Relaxed structures from a DFT study of SiCl3 adsorbed on W(110)

They can include metastable forms and reference structures, such as a clean host or a free molecule. Learned potentials proposed many of the starting structures, and made any amorphous part.

A slab (Cl3SiW64), relaxed in rev-vdW-DF2 with the first 32 atoms held:
68
Lattice="10.9878 0 0 -3.6626 10.3594 0 0 0 25" pbc="T T F"
W 0 0 6
W 2.747 0 6
W 5.494 0 6
W 8.241 0 6
W -0.916 2.59 6
W 1.831 2.59 6
W 4.578 2.59 6
W 7.325 2.59 6
W -1.831 5.18 6
W 0.916 5.18 6
W 3.663 5.18 6
W 6.41 5.18 6
W -2.747 7.769 6
W 0 7.769 6
W 2.747 7.769 6
W 5.494 7.769 6
W 0.916 1.295 8.243
W 3.663 1.295 8.243
W 6.41 1.295 8.243
W 9.156 1.295 8.243
W 0 3.885 8.243
W 2.747 3.885 8.243
W 5.494 3.885 8.243
W 8.241 3.885 8.243
W -0.916 6.475 8.243
W 1.831 6.475 8.243
W 4.578 6.475 8.243
W 7.325 6.475 8.243
W -1.831 9.064 8.243
W 0.916 9.064 8.243
W 3.663 9.064 8.243
W 6.41 9.064 8.243
W 0.002 0.019 10.477
W 2.75 -0.001 10.482
W -0.917 2.596 10.489
W 1.838 2.592 10.489
W 4.582 2.587 10.484
W 7.336 2.581 10.495
W 0.915 5.18 10.494
W 3.663 5.173 10.489
W 6.411 5.177 10.482
W 9.153 5.184 10.488
W -0.005 7.772 10.488
W 2.741 7.768 10.488
W 5.477 7.761 10.477
W 8.233 7.775 10.49
W 1.843 10.352 10.495
W 4.589 10.352 10.502
W 0.938 1.304 12.632
W 6.398 1.304 12.633
W 0.009 3.902 12.649
W 8.242 3.915 12.647
W 1.818 6.461 12.649
W 4.578 6.452 12.632
W 0.887 9.053 12.647
W 3.666 1.292 12.655
W 9.164 1.333 12.73
W 2.752 3.881 12.661
W 5.498 3.883 12.655
W -0.922 6.479 12.66
W 7.325 6.475 12.665
W 3.629 9.045 12.73
W -1.831 9.065 12.665
W 6.43 9.051 12.674
Si 5.741 9.535 14.972
Cl 9.163 1.358 15.326
Cl 3.6 9.044 15.325
Cl 6.58 8.938 16.781

A slab (Cl3SiW64), relaxed in rev-vdW-DF2 with the first 32 atoms held:
68
Lattice="10.9878 0 0 -3.6626 10.3594 0 0 0 25" pbc="T T F"
W 0 0 6
W 2.747 0 6
W 5.494 0 6
W 8.241 0 6
W -0.916 2.59 6
W 1.831 2.59 6
W 4.578 2.59 6
W 7.325 2.59 6
W -1.831 5.18 6
W 0.916 5.18 6
W 3.663 5.18 6
W 6.41 5.18 6
W -2.747 7.769 6
W 0 7.769 6
W 2.747 7.769 6
W 5.494 7.769 6
W 0.916 1.295 8.243
W 3.663 1.295 8.243
W 6.41 1.295 8.243
W 9.156 1.295 8.243
W 0 3.885 8.243
W 2.747 3.885 8.243
W 5.494 3.885 8.243
W 8.241 3.885 8.243
W -0.916 6.475 8.243
W 1.831 6.475 8.243
W 4.578 6.475 8.243
W 7.325 6.475 8.243
W -1.831 9.064 8.243
W 0.916 9.064 8.243
W 3.663 9.064 8.243
W 6.41 9.064 8.243
W 2.745 0 10.502
W 5.477 0.02 10.491
W -0.914 2.585 10.494
W 1.833 2.593 10.482
W 4.574 2.585 10.487
W 7.319 2.589 10.492
W 0.915 5.188 10.498
W 3.682 5.202 10.46
W 6.416 5.179 10.501
W 9.159 5.17 10.487
W -2.728 7.759 10.482
W 0.003 7.768 10.5
W 2.74 7.78 10.494
W 5.498 7.761 10.492
W 7.309 10.336 10.455
W 4.566 10.358 10.483
W 8.312 3.847 12.647
W 2.78 3.937 12.635
W -1.877 9.078 12.65
W 3.681 9.075 12.645
W 6.401 9.074 12.629
W 0.867 1.225 12.659
W 3.631 1.3 12.737
W 6.386 1.309 12.654
W 9.131 1.296 12.661
W 0.019 3.842 12.722
W 5.533 3.864 12.679
W 1.893 6.448 12.672
W -0.944 6.453 12.691
W 4.524 6.529 12.668
W 7.374 6.468 12.691
W 0.883 9.115 12.688
Si 1.824 2.599 14.456
Cl 5.832 5.617 14.576
Cl 0.572 7.341 14.573
Cl 1.832 2.616 16.529

A slab (Cl3SiW64), relaxed in rev-vdW-DF2 with the first 32 atoms held:
68
Lattice="10.9878 0 0 -3.6626 10.3594 0 0 0 25" pbc="T T F"
W 0 0 6
W 2.747 0 6
W 5.494 0 6
W 8.241 0 6
W -0.916 2.59 6
W 1.831 2.59 6
W 4.578 2.59 6
W 7.325 2.59 6
W -1.831 5.18 6
W 0.916 5.18 6
W 3.663 5.18 6
W 6.41 5.18 6
W -2.747 7.769 6
W 0 7.769 6
W 2.747 7.769 6
W 5.494 7.769 6
W 0.916 1.295 8.243
W 3.663 1.295 8.243
W 6.41 1.295 8.243
W 9.156 1.295 8.243
W 0 3.885 8.243
W 2.747 3.885 8.243
W 5.494 3.885 8.243
W 8.241 3.885 8.243
W -0.916 6.475 8.243
W 1.831 6.475 8.243
W 4.578 6.475 8.243
W 7.325 6.475 8.243
W -1.831 9.064 8.243
W 0.916 9.064 8.243
W 3.663 9.064 8.243
W 6.41 9.064 8.243
W 5.499 0.006 10.485
W 8.245 0 10.487
W -0.911 2.585 10.486
W 1.831 2.592 10.485
W 4.577 2.593 10.492
W 7.323 2.585 10.492
W 0.908 5.185 10.496
W 3.66 5.184 10.49
W 6.405 5.184 10.492
W 9.148 5.157 10.456
W -2.739 7.762 10.494
W -0.004 7.788 10.488
W 2.739 7.775 10.493
W 5.494 7.769 10.484
W -3.651 10.352 10.491
W -0.904 10.353 10.497
W 0.915 1.321 12.644
W 3.673 1.318 12.642
W 6.423 1.307 12.649
W 8.252 3.889 12.641
W 7.311 6.464 12.646
W 3.682 9.068 12.638
W 6.393 9.059 12.642
W 9.168 1.301 12.655
W 0.007 3.882 12.665
W 2.754 3.89 12.661
W 5.495 3.889 12.662
W 1.843 6.449 12.659
W -0.91 6.465 12.68
W 4.572 6.471 12.663
W -1.85 9.08 12.728
W 0.924 9.084 12.719
Si -0.732 7.398 14.931
Cl 1.067 8.713 15.255
Cl -2.132 9.137 15.294
Cl -0.851 6.481 16.8

A slab (Cl3SiW64), relaxed in rev-vdW-DF2 with the first 32 atoms held:
68
Lattice="10.9878 0 0 -3.6626 10.3594 0 0 0 25" pbc="T T F"
W 0 0 6
W 2.747 0 6
W 5.494 0 6
W 8.241 0 6
W -0.916 2.59 6
W 1.831 2.59 6
W 4.578 2.59 6
W 7.325 2.59 6
W -1.831 5.18 6
W 0.916 5.18 6
W 3.663 5.18 6
W 6.41 5.18 6
W -2.747 7.769 6
W 0 7.769 6
W 2.747 7.769 6
W 5.494 7.769 6
W 0.916 1.295 8.243
W 3.663 1.295 8.243
W 6.41 1.295 8.243
W 9.156 1.295 8.243
W 0 3.885 8.243
W 2.747 3.885 8.243
W 5.494 3.885 8.243
W 8.241 3.885 8.243
W -0.916 6.475 8.243
W 1.831 6.475 8.243
W 4.578 6.475 8.243
W 7.325 6.475 8.243
W -1.831 9.064 8.243
W 0.916 9.064 8.243
W 3.663 9.064 8.243
W 6.41 9.064 8.243
W 2.744 0.005 10.49
W 5.489 0.004 10.492
W 10.98 0.005 10.497
W -0.92 2.608 10.487
W 1.823 2.595 10.493
W 4.578 2.589 10.484
W 7.333 2.582 10.494
W -1.82 5.173 10.497
W 0.92 5.186 10.486
W 3.667 5.179 10.487
W 6.42 5.172 10.491
W -2.748 7.771 10.486
W -0.002 7.772 10.492
W 2.745 7.764 10.493
W 5.498 7.764 10.486
W 4.569 10.335 10.455
W 6.394 1.283 12.647
W 2.766 3.888 12.638
W 5.477 3.878 12.642
W -0.905 6.497 12.643
W 1.844 6.486 12.649
W 7.325 6.5 12.645
W 3.673 9.068 12.642
W 0.926 1.27 12.659
W 3.655 1.291 12.663
W 9.161 1.284 12.68
W 0.008 3.902 12.719
W 8.222 3.899 12.727
W 4.59 6.481 12.655
W -1.824 9.069 12.661
W 0.916 9.068 12.662
W 6.416 9.061 12.666
Si 9.341 2.211 14.932
Cl 0.155 3.517 15.25
Cl 7.947 3.951 15.296
Cl 9.232 1.289 16.799

A slab (Cl3SiW64), relaxed in rev-vdW-DF2 with the first 32 atoms held:
68
Lattice="10.9878 0 0 -3.6626 10.3594 0 0 0 25" pbc="T T F"
W 0 0 6
W 2.747 0 6
W 5.494 0 6
W 8.241 0 6
W -0.916 2.59 6
W 1.831 2.59 6
W 4.578 2.59 6
W 7.325 2.59 6
W -1.831 5.18 6
W 0.916 5.18 6
W 3.663 5.18 6
W 6.41 5.18 6
W -2.747 7.769 6
W 0 7.769 6
W 2.747 7.769 6
W 5.494 7.769 6
W 0.916 1.295 8.243
W 3.663 1.295 8.243
W 6.41 1.295 8.243
W 9.156 1.295 8.243
W 0 3.885 8.243
W 2.747 3.885 8.243
W 5.494 3.885 8.243
W 8.241 3.885 8.243
W -0.916 6.475 8.243
W 1.831 6.475 8.243
W 4.578 6.475 8.243
W 7.325 6.475 8.243
W -1.831 9.064 8.243
W 0.916 9.064 8.243
W 3.663 9.064 8.243
W 6.41 9.064 8.243
W 0 0 10.484
W 2.741 0.003 10.492
W 5.498 0.004 10.493
W 1.826 2.591 10.49
W 4.575 2.59 10.492
W 7.321 2.583 10.485
W 10.065 2.596 10.492
W 0.909 5.185 10.496
W 3.66 5.18 10.485
W 6.419 5.171 10.497
W 9.138 5.178 10.487
W -2.738 7.765 10.494
W 0.019 7.786 10.455
W 2.753 7.767 10.486
W 5.504 7.761 10.491
W 4.58 10.355 10.487
W 6.403 1.278 12.649
W 9.16 1.275 12.638
W 5.476 3.867 12.642
W 4.553 6.466 12.644
W -1.826 9.082 12.647
W 0.915 9.053 12.641
W 6.409 9.082 12.642
W 0.916 1.302 12.663
W 3.659 1.293 12.662
W 0.027 3.883 12.659
W 2.744 3.876 12.661
W 8.226 3.87 12.718
W -0.904 6.473 12.68
W 1.836 6.469 12.665
W 7.304 6.488 12.729
W 3.66 9.052 12.655
Si -1.728 5.993 14.928
Cl 8.624 3.858 15.249
Cl 7.152 6.73 15.295
Cl -0.898 6.4 16.797
